Relaxed structures: Rh(001) on TiO2(001) (anatase structure)

The metal film is strained to fit the substrate, and the learned potential PET-MAD placed it. DFT then relaxed the substrate's upper half and the film's two nearest planes, with the rest of the film rigid.

The substrate's slab alone (40 O and 20 Ti atoms), relaxed in r2SCAN+rVV10:
60
Lattice="3.7757 7.5513 0 -7.5513 3.7757 0 0 0 26.7793" pbc="T T F"
O 0.001 1.686 5.5
O -3.775 5.462 5.5
O 0.001 5.462 5.5
O -3.775 9.238 5.5
O 0.001 9.238 5.5
Ti 0.001 0.037 6.056
Ti -3.775 3.813 6.056
Ti 0.001 3.813 6.056
Ti -3.775 7.588 6.056
Ti 0.001 7.588 6.056
O -5.663 3.582 6.419
O -1.887 3.582 6.419
O -5.663 7.357 6.419
O -1.887 7.357 6.419
O 1.888 7.357 6.419
O 0 0.092 7.98
O -3.775 3.867 7.98
O 0 3.867 7.98
O -3.775 7.643 7.98
O 0 7.643 7.98
Ti -5.662 3.743 8.373
Ti -1.887 3.743 8.373
Ti -5.662 7.518 8.373
Ti -1.887 7.518 8.373
Ti 1.889 7.518 8.373
O -1.888 1.888 8.784
O -5.663 5.663 8.784
O -1.888 5.664 8.784
O 1.888 5.663 8.784
O -1.888 9.439 8.784
O -5.663 3.776 10.367
O -1.888 3.776 10.367
O 1.888 3.776 10.367
O -1.888 7.551 10.367
O 1.888 7.551 10.367
Ti -1.888 1.854 10.777
Ti -5.663 5.63 10.777
Ti -1.888 5.63 10.777
Ti 1.888 5.63 10.777
Ti -1.888 9.406 10.777
O -3.776 1.979 11.169
O 0 1.979 11.169
O -3.776 5.755 11.169
O 0 5.755 11.169
O -3.776 9.531 11.169
O -1.887 1.693 12.731
O -5.663 5.468 12.731
O -1.887 5.468 12.731
O 1.888 5.468 12.731
O -1.888 9.244 12.731
Ti -3.775 1.923 13.093
Ti 0 1.923 13.093
Ti -3.775 5.699 13.093
Ti 0 5.699 13.093
Ti -3.775 9.474 13.093
O -3.775 3.572 13.649
O 0.001 3.572 13.649
O -3.775 7.348 13.649
O 0.001 7.348 13.649
O -3.775 11.124 13.649

The strained film alone (40 Rh atoms), relaxed in r2SCAN+rVV10:
40
Lattice="3.7757 7.5513 0 -7.5513 3.7757 0 0 0 26.7793" pbc="T T F"
Rh 0.683 1.815 15.939
Rh -1.96 2.192 15.939
Rh -4.603 2.57 15.939
Rh 1.06 4.458 15.939
Rh -1.583 4.835 15.939
Rh -4.226 5.213 15.939
Rh 1.438 7.101 15.939
Rh -1.205 7.478 15.939
Rh -3.848 7.856 15.939
Rh -3.47 10.499 15.939
Rh -0.831 0.683 17.777
Rh -0.453 3.326 17.777
Rh -3.096 3.703 17.777
Rh -5.739 4.081 17.777
Rh 2.568 5.591 17.777
Rh -0.075 5.969 17.777
Rh -2.718 6.346 17.777
Rh -5.361 6.724 17.777
Rh 0.302 8.612 17.777
Rh -2.341 8.989 17.777
Rh 0.679 1.816 19.679
Rh -1.964 2.193 19.679
Rh -4.607 2.571 19.679
Rh 1.056 4.459 19.679
Rh -1.587 4.836 19.679
Rh -4.23 5.214 19.679
Rh 1.434 7.102 19.679
Rh -1.209 7.479 19.679
Rh -3.852 7.857 19.679
Rh -3.475 10.5 19.679
Rh -0.832 0.683 21.573
Rh -0.454 3.326 21.573
Rh -3.097 3.704 21.573
Rh -5.74 4.081 21.573
Rh 2.567 5.591 21.573
Rh -0.076 5.969 21.573
Rh -2.719 6.347 21.573
Rh -5.362 6.724 21.573
Rh 0.301 8.612 21.573
Rh -2.342 8.99 21.573
